Relaxed structures from a DFT study of gaseous Ir(CO)2; name: dicarbonyliridium

They can include metastable forms and fragments. An ion may have rearranged or come apart. Learned potentials proposed many of the starting structures.

The neutral form of Ir(CO)2 (2 C, 1 Ir and 2 O atoms, doublet), relaxed in ωB97X-D3(BJ):
5
pbc="F F F"
Ir 0 0 0
C -1.612 0.415 0.971
O -2.56 0.659 1.544
C 1.612 -0.415 -0.971
O 2.56 -0.66 -1.544

The cation of Ir(CO)2 (2 C, 1 Ir and 2 O atoms, charge +1, singlet), relaxed in ωB97X-D3(BJ):
5
pbc="F F F"
Ir -0.662 0.29 -1.174
C -1.093 0.25 0.61
O -1.364 0.228 1.703
C 1.037 -0.226 -0.709
O 2.082 -0.542 -0.43

The anion of Ir(CO)2 (2 C, 1 Ir and 2 O atoms, charge -1, singlet), relaxed in ωB97X-D3(BJ):
5
pbc="F F F"
Ir -0.129 -0.905 0.274
C -1.368 0.298 0.875
O -1.976 1.276 1.089
C 1.327 -0.589 -0.787
O 2.146 -0.079 -1.452
